Relaxed structures from a DFT study of an adatom of H on free-standing monolayer InSe

They can include metastable forms and reference structures, such as a clean host or a free molecule. Learned potentials proposed many of the starting structures, and made any amorphous part.

A slab (HIn72Se72, charge -1), relaxed in HSE06:
145
Lattice="24.2335 0 0 -12.1167 20.9868 0 0 0 21" pbc="T T F"
Se 20.211 2.387 6.817
Se -0.024 2.335 6.898
Se 4.017 2.322 6.925
Se 8.066 2.321 6.931
Se 12.116 2.322 6.92
Se 16.167 2.325 6.899
Se 2.013 5.832 6.92
Se 6.049 5.816 6.921
Se 10.092 5.814 6.917
Se 14.137 5.822 6.903
Se -2.017 5.864 6.901
Se 18.175 5.857 6.89
Se 4.038 9.329 6.923
Se 8.073 9.313 6.925
Se 12.115 9.317 6.918
Se 16.155 9.341 6.905
Se -4.039 9.361 6.908
Se 0.006 9.355 6.916
Se -6.068 12.849 6.932
Se -2.016 12.85 6.926
Se 2.034 12.844 6.937
Se 6.069 12.831 6.938
Se 10.094 12.81 6.928
Se 14.13 12.835 6.927
Se -8.099 16.331 6.941
Se -4.044 16.338 6.931
Se 0.008 16.336 6.928
Se 4.062 16.327 6.937
Se -10.124 19.809 6.938
Se -6.077 19.823 6.94
Se -2.022 19.827 6.937
Se 2.03 19.825 6.932
Se 6.059 19.799 6.865
Se 10.081 19.801 6.956
Se 8.149 16.349 7.074
Se 12.052 16.354 7.079
In 18.212 3.499 8.119
In 22.199 3.51 8.149
In -4.039 7.017 8.149
In 20.153 0.067 8.188
In 1.978 3.482 8.165
In 6.033 3.48 8.177
In 10.094 3.481 8.174
In 14.154 3.484 8.157
In -0.003 7.014 8.163
In 4.03 6.99 8.172
In 8.07 6.977 8.172
In 12.119 6.978 8.163
In 16.157 7 8.151
In -6.064 10.509 8.167
In -2.017 10.513 8.17
In 2.025 10.507 8.178
In 6.059 10.492 8.178
In 10.095 10.481 8.177
In 14.134 10.496 8.165
In -4.041 14.008 8.181
In 0.008 14.008 8.182
In 4.057 14.007 8.197
In 8.093 13.975 8.216
In 12.103 13.972 8.204
In 16.141 14.007 8.195
In -10.102 17.509 8.234
In -6.075 17.493 8.19
In -2.017 17.494 8.183
In 2.039 17.494 8.181
In 6.069 17.524 8.207
In -8.122 20.976 8.192
In -4.055 20.977 8.191
In 0.013 20.98 8.185
In 4.091 20.974 8.162
In 24.207 0.01 8.256
In 10.095 17.613 8.399
In 18.217 3.494 10.92
In -4.046 7.026 10.948
In 16.165 6.988 10.947
In 20.649 0.054 10.98
In 1.963 3.466 10.965
In 6.023 3.469 10.976
In 10.096 3.472 10.973
In 14.165 3.472 10.955
In -2.036 3.559 10.961
In 0.002 7.023 10.96
In 4.021 6.978 10.97
In 8.067 6.963 10.969
In 12.123 6.963 10.961
In -6.062 10.509 10.966
In -2.017 10.515 10.969
In 2.026 10.511 10.976
In 6.048 10.468 10.976
In 10.096 10.453 10.976
In 14.15 10.463 10.963
In 8.078 13.919 11.005
In 12.132 13.893 10.99
In -4.039 14.01 10.98
In 0.011 14.012 10.981
In 4.064 14.014 10.997
In 16.141 14.008 10.996
In -6.078 17.496 10.99
In -2.012 17.497 10.982
In 2.054 17.502 10.98
In 6.116 17.532 11.005
In 14.103 17.519 11.029
In -8.213 20.964 10.99
In -4.07 20.974 10.99
In 0.043 20.977 10.984
In 4.203 20.969 10.963
In 23.725 0.006 11.067
In 10.12 17.474 11.245
Se 3.997 2.325 12.226
Se 8.064 2.327 12.228
Se 12.134 2.33 12.221
Se 16.2 2.331 12.19
Se -0.059 2.379 12.247
Se 20.203 2.403 12.224
Se 2 5.824 12.211
Se 6.043 5.809 12.222
Se 10.098 5.809 12.219
Se 14.151 5.81 12.205
Se 18.18 5.838 12.189
Se -2.026 5.895 12.213
Se 4.027 9.31 12.228
Se 8.069 9.292 12.224
Se 12.128 9.292 12.216
Se 16.168 9.311 12.217
Se -4.041 9.354 12.216
Se 0.003 9.354 12.224
Se -6.057 12.837 12.227
Se -2.014 12.845 12.228
Se 2.029 12.843 12.232
Se 14.166 12.765 12.25
Se -4.038 16.339 12.234
Se 0.017 16.344 12.232
Se 4.068 16.349 12.243
Se -6.119 19.832 12.223
Se -2.011 19.831 12.226
Se 2.104 19.842 12.204
Se -10.299 19.879 12.174
Se 6.296 19.889 12.159
Se 6.041 12.778 12.254
Se 10.102 12.756 12.263
Se 8.029 16.212 12.28
Se 12.191 16.171 12.276
Se -8.083 16.333 12.258
Se 10.257 19.288 13.144
H 10.674 18.296 14.183

A slab (HIn72Se72, charge -2, net moment 1 μB), relaxed in r2SCAN+rVV10:
145
Lattice="24.0428 0 0 -12.0214 20.8217 0 0 0 21" pbc="T T F"
Se 9.859 19.567 7.202
Se 20.052 2.348 7.54
Se 7.964 16.121 7.477
Se 3.966 16.164 7.544
Se 12.066 16.181 7.539
Se 5.928 19.648 7.477
Se 12.007 2.317 7.611
Se 16.02 2.324 7.562
Se -1.977 5.789 7.631
Se 10.011 5.773 7.632
Se 14.028 5.787 7.598
Se 18.046 5.795 7.584
Se 0.009 9.227 7.643
Se 4.002 9.21 7.646
Se 8.016 9.23 7.611
Se 12.032 9.245 7.598
Se -3.995 9.253 7.604
Se 16.042 9.255 7.597
Se -6 12.725 7.604
Se -2.003 12.718 7.613
Se 1.992 12.698 7.602
Se 5.995 12.681 7.574
Se 10.028 12.702 7.562
Se 14.048 12.721 7.584
Se -7.991 16.205 7.631
Se -4.02 16.206 7.643
Se -0.023 16.188 7.602
Se -2.039 19.673 7.646
Se 1.963 19.663 7.574
Se 0.004 2.251 7.65
Se 7.994 2.304 7.674
Se 2.004 5.72 7.666
Se 5.998 5.761 7.674
Se -10.064 19.69 7.65
Se -6.06 19.687 7.666
Se 3.983 2.293 7.77
In 9.984 17.376 8.637
In 8.025 20.77 8.637
In 16.008 -0.001 8.817
In 18.046 3.464 8.831
In 4.004 13.864 8.847
In 8.009 13.854 8.817
In 12.028 13.886 8.83
In 1.993 17.347 8.847
In 5.997 17.337 8.755
In 12.004 0.001 8.884
In -1.963 3.443 8.875
In 10.009 3.46 8.914
In 14.027 3.469 8.864
In -3.987 6.935 8.879
In 0.038 6.904 8.93
In 3.969 6.891 8.94
In 8.006 6.928 8.914
In 12.025 6.936 8.882
In 16.043 6.939 8.867
In -5.997 10.412 8.876
In -1.995 10.402 8.891
In 2.007 10.394 8.903
In 6.009 10.385 8.884
In 10.023 10.403 8.864
In 14.036 10.415 8.867
In -8.003 13.891 8.878
In -4.005 13.883 8.891
In 0.001 13.875 8.88
In -10.016 17.39 8.874
In -6.017 17.393 8.93
In -2.011 17.353 8.903
In 11.707 20.633 8.923
In -4.063 20.803 8.94
In 5.999 3.457 8.98
In 1.938 3.368 9.057
In -8.13 20.806 9.057
In 1.119 0.64 11.19
In 20.054 0.031 11.43
In 10.06 17.343 11.429
In 6.033 17.358 11.542
In 16.056 0.009 11.603
In 18.061 3.471 11.617
In 4.029 13.89 11.636
In 8.042 13.89 11.603
In 12.042 13.896 11.617
In 2.028 17.356 11.636
In 12.061 0.004 11.669
In -1.915 3.45 11.663
In 10.037 3.467 11.701
In 14.048 3.471 11.652
In -3.979 6.941 11.663
In 0.033 6.947 11.727
In 8.027 6.949 11.701
In 12.037 6.943 11.67
In 16.052 6.939 11.655
In 4.017 6.968 11.732
In -5.994 10.414 11.663
In -1.993 10.417 11.677
In 2.02 10.421 11.691
In 6.039 10.433 11.669
In 10.036 10.42 11.652
In 14.041 10.422 11.655
In -7.994 13.895 11.663
In -3.991 13.877 11.677
In 0.017 13.884 11.669
In -9.986 17.428 11.663
In -5.983 17.366 11.726
In -1.98 17.351 11.691
In -3.973 20.807 11.732
In 6.036 3.478 11.76
In 2.025 3.616 11.838
In -7.872 20.758 11.838
Se 10.121 19.718 12.694
Se 20.058 2.26 12.839
Se 8.068 16.246 12.802
Se 11.991 16.231 12.838
Se 6.087 19.676 12.803
Se 16.062 2.307 12.902
Se -2.002 5.783 12.949
Se 14.048 5.783 12.933
Se 18.052 5.769 12.922
Se -4 9.256 12.947
Se 12.038 9.265 12.933
Se 16.04 9.254 12.931
Se -6 12.72 12.946
Se 10.035 12.747 12.902
Se 14.028 12.739 12.922
Se 2.035 12.751 12.942
Se 6.047 12.765 12.916
Se -8.009 16.186 12.949
Se 0.045 16.198 12.942
Se 4.059 16.218 12.883
Se 2.063 19.666 12.916
Se 4.05 2.331 13.033
Se 8.062 2.309 13.006
Se 12.063 2.314 12.952
Se 0.01 2.37 13.041
Se 6.037 5.817 13.006
Se 10.044 5.792 12.963
Se 0.006 9.288 12.97
Se 4.046 9.309 12.97
Se 8.041 9.279 12.952
Se -1.982 12.73 12.953
Se -3.969 16.173 12.969
Se -9.957 19.635 13.041
Se -1.931 19.661 12.97
Se 2.036 5.942 13.127
Se -5.852 19.604 13.127
H 9.271 19.226 13.798

A slab (HIn72Se72, charge -2, net moment 1 μB), relaxed in r2SCAN+rVV10:
145
Lattice="24.0428 0 0 -12.0214 20.8217 0 0 0 21" pbc="T T F"
Se -0.002 2.203 6.618
Se 3.997 2.307 6.603
Se 8.006 2.317 6.585
Se 12.019 2.314 6.584
Se 16.033 2.317 6.583
Se 20.041 2.307 6.603
Se -2.006 5.768 6.598
Se 2.002 5.768 6.599
Se 6.01 5.774 6.584
Se 10.016 5.782 6.583
Se 14.023 5.782 6.583
Se 18.029 5.774 6.584
Se -4.01 9.249 6.577
Se -0.002 9.249 6.577
Se 4.005 9.249 6.577
Se 8.013 9.251 6.584
Se 12.019 9.252 6.583
Se 16.025 9.252 6.584
Se -6.016 12.724 6.577
Se -2.008 12.722 6.581
Se 2.003 12.722 6.581
Se 6.011 12.724 6.577
Se 10.023 12.726 6.583
Se 14.015 12.726 6.584
Se -8.029 16.2 6.598
Se -4.013 16.195 6.578
Se -0.002 16.195 6.581
Se 4.007 16.194 6.576
Se 8.025 16.2 6.599
Se 12.019 16.203 6.603
Se -10.115 19.719 6.622
Se -6.025 19.671 6.599
Se -2.009 19.665 6.577
Se 2.004 19.665 6.577
Se 6.02 19.671 6.598
Se 10.106 19.715 6.611
In -1.936 3.417 7.837
In 1.932 3.416 7.838
In -10.031 17.435 7.839
In 10.026 17.438 7.838
In -8.096 20.787 7.839
In 8.093 20.784 7.836
In 8.003 0 7.856
In 16.035 0 7.855
In 5.989 3.458 7.866
In 10.01 3.466 7.858
In 14.029 3.466 7.857
In 18.049 3.457 7.866
In -0.003 6.931 7.859
In 4.002 6.93 7.856
In 8.007 6.935 7.858
In 12.019 6.939 7.858
In 16.032 6.935 7.857
In 20.037 6.93 7.855
In -6.01 10.411 7.852
In -2.005 10.404 7.853
In 2 10.403 7.853
In 6.005 10.411 7.852
In 10.016 10.416 7.857
In 14.022 10.416 7.857
In -4.014 13.883 7.853
In -0.002 13.88 7.853
In 4.009 13.883 7.853
In 8.018 13.886 7.855
In 12.019 13.902 7.866
In 16.02 13.887 7.856
In -6.021 17.354 7.859
In -2.011 17.352 7.853
In 2.007 17.352 7.853
In 6.015 17.354 7.858
In -0.002 20.816 7.852
In 12.009 20.817 8.496
In 3.966 0.015 10.631
In 8.012 -0.001 10.64
In 16.028 -0.001 10.638
In 20.08 0.013 10.629
In 1.995 3.425 10.631
In 22.047 3.424 10.629
In 10.012 3.467 10.646
In 14.027 3.467 10.645
In -0.002 6.928 10.645
In 4.006 6.939 10.639
In 8.009 6.937 10.646
In 12.02 6.939 10.645
In 16.03 6.936 10.645
In 20.035 6.938 10.639
In -6.009 10.411 10.64
In -2.004 10.404 10.642
In 2 10.404 10.642
In 6.005 10.412 10.64
In 10.017 10.414 10.645
In 14.022 10.414 10.645
In -8.016 13.881 10.639
In -4.013 13.884 10.642
In -0.002 13.88 10.641
In 4.009 13.884 10.642
In 8.013 13.88 10.639
In -6.023 17.356 10.645
In -2.011 17.351 10.642
In 2.008 17.351 10.642
In 6.019 17.356 10.643
In 10.051 17.383 10.631
In 13.989 17.379 10.631
In -0.001 20.816 10.64
In 6.001 3.465 10.654
In 18.038 3.464 10.654
In 12.019 13.89 10.654
Se 4.004 2.312 11.94
Se 8.014 2.312 11.925
Se 12.02 2.31 11.916
Se 16.025 2.311 11.924
Se 20.036 2.311 11.937
Se -2.017 5.775 11.898
Se 2.013 5.776 11.898
Se 6.009 5.784 11.925
Se 10.017 5.783 11.921
Se 14.023 5.783 11.921
Se 18.03 5.784 11.924
Se -0.002 9.25 11.92
Se -4.01 9.254 11.918
Se 4.007 9.254 11.919
Se 8.011 9.254 11.916
Se 12.02 9.252 11.921
Se 16.028 9.253 11.916
Se -6.012 12.721 11.918
Se -2.006 12.722 11.914
Se 2.003 12.722 11.913
Se 6.009 12.722 11.918
Se 10.014 12.722 11.924
Se 14.024 12.722 11.924
Se -8.028 16.187 11.899
Se -4.011 16.195 11.92
Se -0.002 16.194 11.913
Se 4.008 16.195 11.92
Se 8.025 16.187 11.896
Se 12.019 16.195 11.939
Se -6.012 19.677 11.899
Se -2.003 19.664 11.919
Se 2.001 19.664 11.918
Se 6.01 19.677 11.896
Se -0.002 2.562 12.124
Se -9.803 19.539 12.123
Se 9.796 19.537 12.131
In 24.041 -0.001 12.682
H 0.002 0 14.424

A slab (HIn72Se72, net moment 1 μB), relaxed in r2SCAN+rVV10:
145
Lattice="24.0428 0 0 -12.0214 20.8217 0 0 0 21" pbc="T T F"
Se 8.007 2.314 7.84
Se 12.014 2.315 7.83
Se 16.022 2.329 7.808
Se 20.026 2.345 7.837
Se 6.006 5.781 7.843
Se 10.014 5.784 7.834
Se 14.023 5.791 7.829
Se 18.033 5.791 7.842
Se -0.001 9.247 7.844
Se 4.003 9.247 7.838
Se 8.013 9.25 7.833
Se -4.005 9.251 7.841
Se 12.022 9.254 7.83
Se 16.031 9.258 7.83
Se -6.008 12.725 7.835
Se -2.004 12.722 7.836
Se 1.999 12.716 7.832
Se 6.008 12.716 7.827
Se 10.023 12.718 7.825
Se 14.031 12.723 7.829
Se -8.014 16.198 7.84
Se -4.009 16.195 7.836
Se -0.007 16.191 7.827
Se 3.992 16.177 7.799
Se 8.024 16.181 7.805
Se 12.029 16.192 7.839
Se 5.953 19.632 7.778
Se 10.04 19.642 7.835
Se -6.016 19.667 7.845
Se -2.013 19.666 7.834
Se 1.98 19.661 7.801
Se -0.012 2.307 7.879
Se 3.999 2.312 7.852
Se -2.004 5.773 7.854
Se 1.998 5.777 7.852
Se -10.026 19.67 7.853
In 7.994 20.81 8.98
In 8.01 0.001 9.117
In 12.015 0 9.102
In 15.997 0.009 9.068
In 2.002 3.469 9.135
In 6.006 3.469 9.121
In 10.012 3.471 9.111
In 14.018 3.476 9.099
In 18.007 3.48 9.115
In -4.001 6.94 9.122
In -0.006 6.936 9.126
In 4.003 6.937 9.12
In 8.011 6.939 9.113
In 12.018 6.942 9.107
In 16.024 6.948 9.108
In -6.009 10.412 9.11
In -2.003 10.41 9.116
In 2.002 10.406 9.115
In 6.009 10.405 9.108
In 10.018 10.407 9.105
In 14.026 10.411 9.106
In -8.012 13.882 9.109
In -4.005 13.882 9.111
In 0 13.879 9.107
In 4.004 13.876 9.1
In 8.016 13.872 9.094
In 12.026 13.874 9.105
In 6.002 17.32 9.066
In 10.014 17.326 9.111
In -10.015 17.356 9.12
In -6.01 17.352 9.116
In -2.005 17.352 9.108
In 2.003 17.351 9.086
In -8.02 20.819 9.126
In 24.027 -0.001 9.157
In 22.031 3.456 9.159
H 21.597 0.903 10.656
In 16.047 0.02 11.846
In 6.037 17.357 11.843
In 8.026 0.001 11.901
In 12.04 0.001 11.888
In 20.25 0.124 11.865
In 2.004 3.47 11.919
In 6.01 3.47 11.906
In 10.017 3.471 11.895
In 14.023 3.476 11.884
In 18.022 3.484 11.9
In 22.031 3.479 11.939
In -3.999 6.948 11.908
In 0.002 6.949 11.911
In 4.006 6.941 11.905
In 8.014 6.94 11.898
In 12.02 6.942 11.892
In 16.026 6.95 11.892
In -6.008 10.415 11.895
In -1.998 10.417 11.901
In 2.01 10.42 11.9
In 6.011 10.41 11.893
In 10.019 10.409 11.89
In 14.027 10.412 11.89
In -8.009 13.882 11.894
In -4 13.885 11.896
In 0.008 13.888 11.892
In 4.018 13.897 11.885
In 8.018 13.877 11.88
In 12.029 13.874 11.889
In 10.025 17.336 11.895
In -10.007 17.355 11.905
In -6.002 17.352 11.901
In -1.994 17.355 11.893
In 2.019 17.36 11.872
In -8.005 20.819 11.911
In 12.024 20.811 11.936
Se 6.109 19.721 13.011
Se 4.034 16.223 13.144
Se 2.042 19.673 13.146
Se -0.002 2.312 13.193
Se 4.012 2.312 13.188
Se 8.019 2.314 13.177
Se 12.026 2.314 13.163
Se 16.022 2.311 13.158
Se 20.012 2.363 13.222
Se -1.998 5.812 13.202
Se 2.005 5.788 13.187
Se 6.013 5.786 13.178
Se 10.02 5.785 13.171
Se 14.025 5.785 13.165
Se 18.026 5.797 13.171
Se -4.005 9.265 13.176
Se 0.008 9.269 13.179
Se 4.011 9.258 13.175
Se 8.016 9.256 13.169
Se 12.023 9.256 13.166
Se 16.029 9.26 13.17
Se -6.005 12.728 13.17
Se -1.994 12.734 13.172
Se 2.017 12.74 13.166
Se 6.014 12.728 13.16
Se 10.019 12.724 13.162
Se 14.03 12.723 13.169
Se -8.004 16.191 13.175
Se -3.994 16.198 13.172
Se 0.02 16.206 13.159
Se 8.009 16.19 13.154
Se 12.03 16.183 13.168
Se 10.049 19.619 13.219
Se -9.991 19.655 13.199
Se -5.995 19.664 13.179
Se -1.983 19.668 13.168

A slab (HIn72Se72, net moment 1 μB), relaxed in HSE06:
145
Lattice="24.2335 0 0 -12.1167 20.9868 0 0 0 21" pbc="T T F"
Se 12.107 2.334 7.845
Se 16.148 2.348 7.824
Se 14.133 5.837 7.845
Se 12.117 9.327 7.848
Se 16.157 9.332 7.85
Se 2.014 12.815 7.85
Se 6.055 12.815 7.843
Se 10.102 12.818 7.842
Se 14.141 12.824 7.848
Se -0.009 16.318 7.843
Se 4.024 16.305 7.815
Se 8.088 16.308 7.821
Se 1.996 19.817 7.816
Se 6.002 19.789 7.788
Se 10.122 19.796 7.848
Se -0.013 2.325 7.897
Se 4.029 2.33 7.875
Se 8.068 2.332 7.86
Se 20.185 2.367 7.851
Se -2.02 5.818 7.877
Se 2.012 5.822 7.875
Se 6.051 5.825 7.864
Se 10.091 5.829 7.853
Se 18.176 5.838 7.859
Se -4.037 9.324 7.862
Se -0.003 9.319 7.866
Se 4.033 9.319 7.859
Se 8.075 9.322 7.851
Se -6.057 12.826 7.856
Se -2.022 12.821 7.856
Se -8.079 16.326 7.86
Se -4.043 16.323 7.855
Se 12.124 16.319 7.856
Se -10.108 19.827 7.876
Se -6.066 19.823 7.865
Se -2.03 19.821 7.851
In 8.066 20.98 8.966
In 8.073 0 9.114
In 12.11 -0.001 9.095
In 16.127 0.007 9.058
In 2.015 3.495 9.137
In 6.052 3.495 9.121
In 10.09 3.498 9.107
In 14.127 3.503 9.092
In 18.15 3.508 9.109
In -4.034 6.994 9.121
In -0.007 6.991 9.128
In 4.034 6.991 9.121
In 8.073 6.993 9.11
In 12.112 6.996 9.103
In 16.15 7.002 9.104
In -6.057 10.494 9.11
In -2.019 10.492 9.116
In 2.017 10.489 9.114
In 6.055 10.487 9.105
In 10.096 10.489 9.101
In 14.136 10.493 9.103
In -8.077 13.992 9.108
In -4.038 13.991 9.11
In -0.001 13.989 9.104
In 4.035 13.985 9.093
In 8.078 13.981 9.089
In 12.12 13.983 9.101
In -10.095 17.494 9.118
In -6.059 17.49 9.114
In -2.022 17.489 9.104
In 2.017 17.488 9.079
In 6.05 17.461 9.057
In 10.093 17.462 9.105
In -8.085 20.983 9.127
In 24.215 0.001 9.156
In 22.206 3.481 9.159
H 21.688 0.864 10.634
In 6.084 17.495 11.849
In 8.087 0 11.913
In 12.134 0 11.895
In 16.173 0.019 11.85
In 20.399 0.119 11.9
In 2.017 3.496 11.936
In 6.057 3.496 11.921
In 10.096 3.497 11.906
In 14.132 3.502 11.891
In 18.161 3.514 11.907
In -4.032 7.002 11.921
In 0 7.003 11.927
In 4.037 6.995 11.92
In 8.076 6.994 11.91
In 12.114 6.996 11.902
In 16.151 7.005 11.902
In -6.056 10.497 11.909
In -2.016 10.5 11.916
In 2.024 10.502 11.913
In 6.057 10.492 11.904
In 10.097 10.491 11.9
In 14.137 10.494 11.902
In -8.074 13.991 11.907
In -4.033 13.994 11.909
In 0.007 13.997 11.903
In 4.048 14.006 11.893
In 8.08 13.986 11.888
In 12.123 13.982 11.899
In -10.088 17.491 11.918
In -6.051 17.489 11.914
In -2.01 17.492 11.903
In 2.034 17.497 11.879
In 10.104 17.469 11.903
In -8.071 20.983 11.926
In 12.117 20.979 11.947
In 22.207 3.503 11.951
Se 6.147 19.871 13.006
Se 12.121 2.331 13.15
Se 16.148 2.328 13.142
Se 6.06 12.829 13.147
Se 10.096 12.824 13.15
Se 0.02 16.335 13.146
Se 8.071 16.318 13.139
Se 4.064 16.35 13.128
Se 2.056 19.829 13.13
Se -0.004 2.329 13.191
Se 4.042 2.33 13.181
Se 8.082 2.332 13.167
Se 20.169 2.385 13.212
Se 2.02 5.834 13.181
Se 6.06 5.831 13.17
Se 10.098 5.829 13.16
Se 14.134 5.83 13.152
Se 18.167 5.843 13.161
Se -2.017 5.854 13.192
Se -4.038 9.338 13.168
Se 0.006 9.341 13.172
Se 4.041 9.332 13.166
Se 8.078 9.329 13.158
Se 12.116 9.328 13.155
Se 16.154 9.332 13.16
Se -6.054 12.828 13.162
Se -2.01 12.835 13.163
Se 2.032 12.841 13.155
Se 14.139 12.822 13.159
Se -8.069 16.319 13.166
Se -4.026 16.326 13.162
Se 12.123 16.31 13.157
Se -10.076 19.811 13.189
Se -6.043 19.819 13.171
Se -2 19.823 13.156
Se 10.13 19.771 13.209

A slab (HIn72Se72, charge +1), relaxed in HSE06:
145
Lattice="24.2335 0 0 -12.1167 20.9868 0 0 0 21" pbc="T T F"
Se 0.019 2.357 7.325
Se 20.198 2.356 7.324
Se 8.066 16.294 7.326
Se 12.152 16.293 7.327
Se -10.054 19.805 7.326
Se 6.04 19.806 7.324
Se 4.054 2.327 7.365
Se 8.091 2.326 7.358
Se 12.125 2.326 7.357
Se 16.163 2.328 7.365
Se -2.008 5.831 7.362
Se 2.034 5.832 7.356
Se 6.071 5.824 7.357
Se 10.108 5.823 7.358
Se 14.145 5.825 7.357
Se 18.182 5.832 7.357
Se -4.028 9.325 7.358
Se 0.011 9.324 7.359
Se 4.049 9.322 7.358
Se 8.089 9.319 7.357
Se 12.128 9.319 7.358
Se 16.168 9.322 7.358
Se -6.045 12.818 7.359
Se -2.009 12.819 7.359
Se 2.028 12.818 7.359
Se 6.064 12.811 7.356
Se 10.109 12.814 7.365
Se 14.153 12.811 7.357
Se -8.06 16.313 7.363
Se -4.026 16.315 7.359
Se 0.008 16.315 7.358
Se 4.044 16.313 7.362
Se -6.038 19.813 7.357
Se -2.009 19.813 7.358
Se 2.021 19.814 7.357
Se 10.109 19.814 7.417
In 0.067 0.025 8.528
In 20.151 0.025 8.531
In 10.11 17.419 8.529
In 8.097 -0.002 8.614
In -2.009 3.5 8.591
In 2.043 3.51 8.606
In 6.081 3.498 8.614
In 10.108 3.495 8.614
In 14.135 3.499 8.613
In 18.175 3.509 8.606
In -4.033 6.999 8.612
In 0.017 6.999 8.612
In 4.058 6.994 8.612
In 8.091 6.988 8.613
In 12.125 6.988 8.614
In 16.159 6.995 8.613
In -6.047 10.488 8.615
In -2.009 10.49 8.614
In 2.03 10.487 8.615
In 6.069 10.478 8.613
In 10.108 10.473 8.615
In 14.148 10.478 8.614
In -8.062 13.975 8.614
In -4.026 13.984 8.615
In 0.008 13.984 8.614
In 4.045 13.975 8.613
In 8.08 13.965 8.607
In 12.137 13.964 8.609
In -10.078 17.478 8.593
In -6.036 17.483 8.614
In -2.009 17.482 8.615
In 2.019 17.482 8.612
In 6.062 17.479 8.591
In -8.044 20.983 8.609
In 0.002 20.985 8.613
In 4.029 20.982 8.606
In 0.275 0.145 11.312
In 19.947 0.143 11.316
In 10.11 17.178 11.313
In 4.102 0 11.414
In 8.103 -0.001 11.414
In 12.115 -0.001 11.413
In 16.114 -0.001 11.411
In -2.007 3.502 11.392
In 2.062 3.535 11.411
In 6.086 3.501 11.414
In 10.108 3.495 11.414
In 14.131 3.501 11.413
In 18.155 3.534 11.411
In -4.032 7 11.411
In 0.015 7 11.411
In 4.062 6.999 11.413
In 8.092 6.987 11.414
In 12.125 6.987 11.414
In 16.156 6.998 11.413
In -6.046 10.487 11.415
In -2.008 10.49 11.414
In 2.03 10.488 11.415
In 6.067 10.472 11.413
In 10.108 10.468 11.414
In 14.15 10.472 11.414
In 8.067 13.935 11.411
In 12.149 13.937 11.414
In -8.059 13.976 11.413
In -4.025 13.983 11.414
In 0.008 13.983 11.414
In 4.043 13.976 11.412
In -10.076 17.477 11.393
In -6.036 17.481 11.413
In -2.008 17.482 11.415
In 2.02 17.481 11.412
In 6.061 17.476 11.392
Se 10.11 19.813 12.207
Se 4.056 2.33 12.664
Se 8.092 2.326 12.673
Se 12.125 2.326 12.672
Se 16.161 2.329 12.662
Se 0.023 2.354 12.676
Se 20.195 2.354 12.676
Se -2.008 5.816 12.657
Se 2.036 5.841 12.675
Se 6.072 5.826 12.672
Se 10.108 5.823 12.672
Se 14.145 5.826 12.672
Se 18.181 5.84 12.676
Se -4.026 9.322 12.671
Se 0.009 9.322 12.671
Se 4.048 9.322 12.673
Se 8.087 9.318 12.672
Se 12.129 9.318 12.673
Se 16.169 9.322 12.674
Se -6.045 12.819 12.672
Se -2.008 12.819 12.671
Se 2.029 12.82 12.671
Se 6.057 12.805 12.675
Se 10.108 12.812 12.664
Se 14.159 12.805 12.676
Se -8.073 16.32 12.658
Se -4.027 16.314 12.672
Se 0.011 16.315 12.671
Se 4.056 16.32 12.657
Se 8.071 16.292 12.677
Se 12.147 16.293 12.679
Se -10.056 19.81 12.679
Se -6.029 19.811 12.676
Se -2.008 19.812 12.674
Se 2.014 19.811 12.676
Se 6.04 19.81 12.676
H 10.12 19.808 13.676
